Relaxed structures from a DFT study of CHCHCHCHCH adsorbed on Co(0001)

They can include metastable forms and reference structures, such as a clean host or a free molecule. Learned potentials proposed many of the starting structures, and made any amorphous part.

A slab (C5Co64H5, net moment 102.7 μB), relaxed in rev-vdW-DF2 with the first 32 atoms held:
74
Lattice="9.913 0 0 -4.9565 8.5849 0 0 0 22.5" pbc="T T F"
Co 0 1.431 6
Co 2.478 1.431 6
Co 4.957 1.431 6
Co 7.435 1.431 6
Co -1.239 3.577 6
Co 1.239 3.577 6
Co 3.717 3.577 6
Co 6.196 3.577 6
Co -2.478 5.723 6
Co 0 5.723 6
Co 2.478 5.723 6
Co 4.957 5.723 6
Co -3.717 7.87 6
Co -1.239 7.87 6
Co 1.239 7.87 6
Co 3.717 7.87 6
Co 1.239 0.715 8.001
Co 3.717 0.715 8.001
Co 6.196 0.715 8.001
Co 8.674 0.715 8.001
Co 0 2.862 8.001
Co 2.478 2.862 8.001
Co 4.957 2.862 8.001
Co 7.435 2.862 8.001
Co -1.239 5.008 8.001
Co 1.239 5.008 8.001
Co 3.717 5.008 8.001
Co 6.196 5.008 8.001
Co -2.478 7.154 8.001
Co 0 7.154 8.001
Co 2.478 7.154 8.001
Co 4.957 7.154 8.001
Co 0.009 1.436 10.028
Co 2.485 1.438 10.027
Co 4.964 1.432 10.047
Co 7.435 1.429 10.041
Co -1.23 3.579 10.033
Co 1.258 3.578 10.035
Co 6.201 3.573 10.039
Co -2.467 5.726 10.029
Co 0.011 5.737 10.035
Co 4.958 5.721 10.033
Co -3.709 7.873 10.03
Co -1.228 7.872 10.027
Co 3.721 7.866 10.032
Co 3.719 3.579 10.053
Co 2.498 5.732 10.053
Co 1.244 7.866 10.053
Co 3.685 0.698 11.947
Co 1.209 4.99 11.95
Co 1.244 0.721 11.972
Co 6.211 0.733 12.01
Co 8.705 0.732 11.958
Co 0.01 2.862 11.968
Co 4.984 2.869 12.006
Co 7.451 2.865 11.967
Co -1.233 5.013 11.968
Co 3.763 5.023 12.05
Co 6.23 5.022 11.958
Co -2.471 7.155 11.971
Co -0.046 7.165 12.048
Co 2.513 7.188 12.047
Co 4.985 7.165 11.953
Co 2.469 2.817 12.052
C 3.616 3.528 13.446
C 1.133 7.806 13.446
H 1.267 5.027 13.724
C 2.264 5.603 13.716
H 5.968 0.228 13.942
H 4.433 2.926 13.94
C 3.414 4.794 14.067
C 2.134 7.002 14.065
H 4.122 5.174 14.815
H 2.819 7.429 14.808

A slab (C5Co64H5, net moment 101.9 μB), relaxed in rev-vdW-DF2 with the first 32 atoms held:
74
Lattice="9.913 0 0 -4.9565 8.5849 0 0 0 22.5" pbc="T T F"
Co 0 1.431 6
Co 2.478 1.431 6
Co 4.957 1.431 6
Co 7.435 1.431 6
Co -1.239 3.577 6
Co 1.239 3.577 6
Co 3.717 3.577 6
Co 6.196 3.577 6
Co -2.478 5.723 6
Co 0 5.723 6
Co 2.478 5.723 6
Co 4.957 5.723 6
Co -3.717 7.87 6
Co -1.239 7.87 6
Co 1.239 7.87 6
Co 3.717 7.87 6
Co 1.239 0.715 8.001
Co 3.717 0.715 8.001
Co 6.196 0.715 8.001
Co 8.674 0.715 8.001
Co 0 2.862 8.001
Co 2.478 2.862 8.001
Co 4.957 2.862 8.001
Co 7.435 2.862 8.001
Co -1.239 5.008 8.001
Co 1.239 5.008 8.001
Co 3.717 5.008 8.001
Co 6.196 5.008 8.001
Co -2.478 7.154 8.001
Co 0 7.154 8.001
Co 2.478 7.154 8.001
Co 4.957 7.154 8.001
Co -0.003 1.418 10.039
Co 2.492 1.437 10.026
Co 4.963 1.428 10.033
Co 7.444 1.426 10.048
Co -1.234 3.569 10.028
Co 1.244 3.57 10.031
Co 3.732 3.592 10.042
Co 6.202 3.583 10.029
Co -2.482 5.719 10.047
Co 0.002 5.721 10.02
Co 2.494 5.718 10.032
Co -3.702 7.871 10.025
Co -1.233 7.865 10.036
Co 1.25 7.864 10.033
Co 3.719 7.864 10.023
Co 4.949 5.731 10.084
Co 1.215 4.991 11.948
Co 3.725 0.719 11.969
Co 6.183 0.712 11.967
Co 8.658 0.704 12.025
Co 1.269 0.765 11.955
Co 4.963 2.845 11.961
Co -0.003 2.851 11.967
Co 2.479 2.866 11.968
Co 7.443 2.855 11.966
Co -1.219 4.982 11.956
Co 6.198 4.979 12.039
Co -2.443 7.146 12.007
Co 0.015 7.146 11.957
Co 2.471 7.133 12.007
Co 3.665 4.972 12.09
Co 5.058 7.25 12.081
C 6.166 6.438 13.41
C 3.751 7.664 13.407
C 3.235 6.393 13.889
H -2.851 6.863 13.947
C 5.534 5.316 14.025
C 4.084 5.22 14.071
H 3.671 8.541 14.091
H 2.318 6.375 14.496
H 3.667 4.419 14.689
H 6.087 4.677 14.726

A slab (C5Co64H5, net moment 102.3 μB), relaxed in rev-vdW-DF2 with the first 32 atoms held:
74
Lattice="9.913 0 0 -4.9565 8.5849 0 0 0 22.5" pbc="T T F"
Co 0 1.431 6
Co 2.478 1.431 6
Co 4.957 1.431 6
Co 7.435 1.431 6
Co -1.239 3.577 6
Co 1.239 3.577 6
Co 3.717 3.577 6
Co 6.196 3.577 6
Co -2.478 5.723 6
Co 0 5.723 6
Co 2.478 5.723 6
Co 4.957 5.723 6
Co -3.717 7.87 6
Co -1.239 7.87 6
Co 1.239 7.87 6
Co 3.717 7.87 6
Co 1.239 0.715 8.001
Co 3.717 0.715 8.001
Co 6.196 0.715 8.001
Co 8.674 0.715 8.001
Co 0 2.862 8.001
Co 2.478 2.862 8.001
Co 4.957 2.862 8.001
Co 7.435 2.862 8.001
Co -1.239 5.008 8.001
Co 1.239 5.008 8.001
Co 3.717 5.008 8.001
Co 6.196 5.008 8.001
Co -2.478 7.154 8.001
Co 0 7.154 8.001
Co 2.478 7.154 8.001
Co 4.957 7.154 8.001
Co 0.009 1.424 10.034
Co 2.48 1.424 10.033
Co 4.963 1.432 10.03
Co 7.436 1.432 10.031
Co -1.237 3.57 10.024
Co 1.246 3.573 10.022
Co 3.727 3.574 10.025
Co 0.002 5.716 10.029
Co 2.488 5.716 10.03
Co -1.244 7.861 10.035
Co 1.244 7.872 10.024
Co 3.732 7.863 10.033
Co 6.202 3.598 10.053
Co -2.49 5.721 10.057
Co 4.979 5.721 10.056
Co -3.711 7.851 10.07
Co 2.455 7.169 11.948
Co 1.243 0.743 11.986
Co 3.734 0.735 11.957
Co 6.199 0.719 11.972
Co 8.665 0.734 11.959
Co 4.97 2.841 11.966
Co 7.431 2.838 11.966
Co 0.014 2.856 11.955
Co 2.478 2.854 11.955
Co -1.199 4.986 11.978
Co 1.246 5.002 11.952
Co 3.688 4.989 11.986
Co 0.033 7.166 11.95
Co -2.422 7.209 12.065
Co 4.91 7.208 12.053
Co 6.202 4.966 12.235
C -2.371 5.647 13.413
C 4.866 5.665 13.415
H -1.492 5.002 13.785
H 3.987 5.033 13.802
C -2.451 6.899 14.092
C 4.969 6.924 14.082
C -3.69 7.606 14.178
H 4.122 7.327 14.648
H 1.274 0.009 14.65
H -1.596 7.285 14.656

A slab (C5Co64H5, net moment 102.6 μB), relaxed in rev-vdW-DF2 with the first 32 atoms held:
74
Lattice="9.913 0 0 -4.9565 8.5849 0 0 0 22.5" pbc="T T F"
Co 0 1.431 6
Co 2.478 1.431 6
Co 4.957 1.431 6
Co 7.435 1.431 6
Co -1.239 3.577 6
Co 1.239 3.577 6
Co 3.717 3.577 6
Co 6.196 3.577 6
Co -2.478 5.723 6
Co 0 5.723 6
Co 2.478 5.723 6
Co 4.957 5.723 6
Co -3.717 7.87 6
Co -1.239 7.87 6
Co 1.239 7.87 6
Co 3.717 7.87 6
Co 1.239 0.715 8.001
Co 3.717 0.715 8.001
Co 6.196 0.715 8.001
Co 8.674 0.715 8.001
Co 0 2.862 8.001
Co 2.478 2.862 8.001
Co 4.957 2.862 8.001
Co 7.435 2.862 8.001
Co -1.239 5.008 8.001
Co 1.239 5.008 8.001
Co 3.717 5.008 8.001
Co 6.196 5.008 8.001
Co -2.478 7.154 8.001
Co 0 7.154 8.001
Co 2.478 7.154 8.001
Co 4.957 7.154 8.001
Co 0.001 1.424 10.029
Co 2.481 1.429 10.032
Co 4.956 1.43 10.032
Co 7.437 1.424 10.029
Co -1.236 3.565 10.02
Co 1.244 3.574 10.015
Co 3.72 3.569 10.012
Co 6.197 3.575 10.015
Co -2.481 5.72 10.042
Co 0.01 5.72 10.04
Co -3.716 7.865 10.049
Co -1.237 7.868 10.05
Co 1.243 7.865 10.049
Co 3.719 7.851 10.049
Co 2.469 5.719 10.055
Co 4.972 5.718 10.054
Co -1.237 4.962 11.944
Co 3.717 0.737 11.971
Co 1.244 0.754 11.966
Co 6.19 0.755 11.966
Co 8.673 0.751 11.963
Co 0.009 2.87 11.965
Co 2.472 2.88 11.955
Co 4.968 2.882 11.956
Co 7.431 2.869 11.965
Co 3.718 4.978 11.954
Co -2.469 7.157 12.005
Co -0.008 7.16 12.002
Co 2.465 7.198 12.049
Co 4.971 7.196 12.045
Co 1.194 4.995 12.053
Co 6.243 4.996 12.054
C 1.244 6.319 13.466
C 6.194 6.32 13.469
H 3.72 5.029 13.724
C 3.718 6.183 13.713
H -2.8 6.738 13.968
H 0.322 6.735 13.962
C 2.445 6.771 14.076
C 4.99 6.772 14.074
H 2.429 7.569 14.829
H 5.003 7.578 14.821

A slab (C5Co64H5, net moment 102.5 μB), relaxed in rev-vdW-DF2 with the first 32 atoms held:
74
Lattice="9.913 0 0 -4.9565 8.5849 0 0 0 22.5" pbc="T T F"
Co 0 1.431 6
Co 2.478 1.431 6
Co 4.957 1.431 6
Co 7.435 1.431 6
Co -1.239 3.577 6
Co 1.239 3.577 6
Co 3.717 3.577 6
Co 6.196 3.577 6
Co -2.478 5.723 6
Co 0 5.723 6
Co 2.478 5.723 6
Co 4.957 5.723 6
Co -3.717 7.87 6
Co -1.239 7.87 6
Co 1.239 7.87 6
Co 3.717 7.87 6
Co 1.239 0.715 8.001
Co 3.717 0.715 8.001
Co 6.196 0.715 8.001
Co 8.674 0.715 8.001
Co 0 2.862 8.001
Co 2.478 2.862 8.001
Co 4.957 2.862 8.001
Co 7.435 2.862 8.001
Co -1.239 5.008 8.001
Co 1.239 5.008 8.001
Co 3.717 5.008 8.001
Co 6.196 5.008 8.001
Co -2.478 7.154 8.001
Co 0 7.154 8.001
Co 2.478 7.154 8.001
Co 4.957 7.154 8.001
Co -0.005 1.428 10.031
Co 2.486 1.42 10.039
Co 4.954 1.413 10.041
Co 7.444 1.423 10.039
Co -1.236 3.57 10.027
Co 1.248 3.572 10.028
Co 3.719 3.575 10.03
Co 6.202 3.573 10.033
Co -2.48 5.731 10.034
Co 0.005 5.729 10.023
Co 2.483 5.723 10.035
Co 4.959 5.723 10.034
Co -3.717 7.868 10.039
Co -1.237 7.876 10.045
Co 1.237 7.868 10.052
Co 3.712 7.871 10.057
Co -1.231 4.986 11.939
Co 1.219 0.73 11.963
Co 6.197 0.746 12.013
Co 2.49 2.848 11.976
Co 0.036 2.869 11.957
Co 4.928 2.864 11.956
Co 7.434 2.903 11.994
Co 1.247 4.978 11.954
Co 3.725 5.006 11.971
Co 6.189 5.009 11.963
Co -2.498 7.136 12.01
Co 0.005 7.099 12.019
Co 2.49 7.126 12.002
Co 4.948 7.157 11.971
Co 3.702 0.733 12.076
Co 8.723 0.717 12.064
C 7.553 1.447 13.415
C -1.222 7.924 13.436
H 7.728 2.485 13.848
C 1.258 7.959 13.806
H -2.177 7.512 13.892
C 6.44 0.792 14.015
H 2.136 7.306 14.035
C -0.052 7.363 14.034
H 5.742 1.34 14.659
H -0.132 6.493 14.697
